Relaxed crystal structures

CrV2CN2 (P3m1), relaxed in r2SCAN:
{"group": "P3m1", "cell": {"a": 2.716, "c": 7.903}, "sites": [["Cr", "1a", 0, 0, 0], ["V", "1a", 0, 0, 0.3351], ["V", "1a", 0, 0, 0.67], ["C", "1b", "1/3", "2/3", 0.1578], ["N", "1b", "1/3", "2/3", 0.5042], ["N", "1b", "1/3", "2/3", 0.8372]]}

V3CN2 (P63/mmc), relaxed in r2SCAN:
{"group": "P6_3/mmc", "cell": {"a": 2.849, "c": 14.929}, "sites": [["C", "2a", 0, 0, 0], ["V", "4f", "1/3", "2/3", 0.0742], ["N", "4f", "2/3", "1/3", 0.1658], ["V", "2c", "1/3", "2/3", 0.25]]}

B3C3N2 (P-4m2), relaxed in r2SCAN:
{"group": "P-4m2", "cell": {"a": 2.527, "c": 7.523}, "sites": [["B", "1a", 0, 0, 0], ["N", "2g", 0, 0.5, 0.1212], ["B", "2f", 0.5, 0.5, 0.24], ["C", "2g", 0, 0.5, 0.6174], ["C", "1d", 0, 0, 0.5]]}

V3MoC4 (P63/mmc), relaxed in r2SCAN:
{"group": "P6_3/mmc", "cell": {"a": 2.934, "c": 20.092}, "sites": [["V", "2a", 0, 0, 0], ["C", "4f", "1/3", "2/3", 0.0601], ["V", "4f", "2/3", "1/3", 0.1143], ["C", "4e", 0, 0, 0.1821], ["Mo", "2d", "2/3", "1/3", 0.25]]}

V2MoC3 (P63/mmc), relaxed in r2SCAN:
{"group": "P6_3/mmc", "cell": {"a": 2.917, "c": 15.45}, "sites": [["C", "2a", 0, 0, 0], ["V", "4f", "1/3", "2/3", 0.0733], ["C", "4f", "2/3", "1/3", 0.161], ["Mo", "2c", "1/3", "2/3", 0.25]]}

V6Mo3C8 (P63/mcm), relaxed in r2SCAN:
{"group": "P6_3/mcm", "cell": {"a": 5.013, "c": 15.607}, "sites": [["C", "4d", "1/3", "2/3", 0], ["V", "12k", 0.3528, 0, 0.0765], ["C", "12k", 0.6686, 0, 0.1595], ["Mo", "6g", 0.3318, 0, 0.25]]}

V12Mo3C14 (P63/mcm), relaxed in r2SCAN:
{"group": "P6_3/mcm", "cell": {"a": 5.064, "c": 25.008}, "sites": [["C", "4d", "1/3", "2/3", 0], ["V", "12k", 0.3617, 0, 0.0505], ["C", "12k", 0.6706, 0, 0.0951], ["V", "4e", 0, 0, 0.1395], ["V", "8h", "1/3", "2/3", 0.1419], ["C", "12k", 0.3337, 0, 0.1948], ["Mo", "2a", 0, 0, 0.25], ["Mo", "4c", "1/3", "2/3", 0.25]]}

Ti2V4Mo3C9 (P-6m2), relaxed in r2SCAN:
{"group": "P-6m2", "cell": {"a": 2.95, "c": 23.254}, "sites": [["Mo", "1a", 0, 0, 0], ["C", "2h", "1/3", "2/3", 0.0584], ["V", "2g", 0, 0, 0.1171], ["C", "2i", "2/3", "1/3", 0.164], ["Ti", "2h", "1/3", "2/3", 0.2198], ["C", "2g", 0, 0, 0.2759], ["V", "2i", "2/3", "1/3", 0.3226], ["C", "2h", "1/3", "2/3", 0.3815], ["Mo", "2i", "2/3", "1/3", 0.4393], ["C", "1d", "1/3", "2/3", 0.5]]}

TiMoC2 (P63/mmc), relaxed in PBEsol:
{"group": "P6_3/mmc", "cell": {"a": 2.968, "c": 10.802}, "sites": [["Ti", "2a", 0, 0, 0], ["Mo", "2b", 0, 0, 0.25], ["C", "4f", "1/3", "2/3", 0.1251]]}

TiMoC2 (P63/mmc), relaxed in PBEsol:
{"group": "P6_3/mmc", "cell": {"a": 2.996, "c": 10.179}, "sites": [["Ti", "2a", 0, 0, 0], ["Mo", "2d", "2/3", "1/3", 0.25], ["C", "4f", "1/3", "2/3", 0.1237]]}

Ti3V2Mo3C8 (P63/mmc), relaxed in r2SCAN:
{"group": "P6_3/mmc", "cell": {"a": 5.987, "c": 10.119}, "sites": [["V", "2a", 0, 0, 0], ["Ti", "6g", 0.5, 0, 0], ["V", "2c", "1/3", "2/3", 0.25], ["Mo", "6h", 0.8334, 0.6668, 0.25], ["C", "12k", 0.1656, 0.3312, 0.1227], ["C", "4f", "2/3", "1/3", 0.1232]]}

Ti3Mo2C3N2 (P63/mmc), relaxed in r2SCAN:
{"group": "P6_3/mmc", "cell": {"a": 2.985, "c": 25.647}, "sites": [["Ti", "2a", 0, 0, 0], ["N", "4f", "1/3", "2/3", 0.0485], ["Ti", "4f", "2/3", "1/3", 0.0966], ["C", "4e", 0, 0, 0.1455], ["Mo", "4f", "1/3", "2/3", 0.1954], ["C", "2b", 0, 0, 0.25]]}

Ti3Mo2C3N2 (R-3m), relaxed in r2SCAN:
{"group": "R-3m", "cell": {"a": 2.986, "c": 76.871}, "sites": [["Ti", "3a", 0, 0, 0], ["N", "6c", 0, 0, 0.3492], ["Ti", "6c", 0, 0, 0.3017], ["N", "6c", 0, 0, 0.048], ["Ti", "6c", 0, 0, 0.3974], ["C", "6c", 0, 0, 0.253], ["Mo", "6c", 0, 0, 0.097], ["C", "6c", 0, 0, 0.2182], ["Mo", "6c", 0, 0, 0.1333], ["C", "6c", 0, 0, 0.1833], ["Ti", "3b", 0, 0, 0.5]]}

Ti3Mo2C3N2 (R-3m), relaxed in r2SCAN:
{"group": "R-3m", "cell": {"a": 3.029, "c": 37.58}, "sites": [["Ti", "3a", 0, 0, 0], ["N", "6c", 0, 0, 0.3011], ["Ti", "6c", 0, 0, 0.3996], ["C", "6c", 0, 0, 0.0981], ["Mo", "6c", 0, 0, 0.2022], ["C", "3b", 0, 0, 0.5]]}
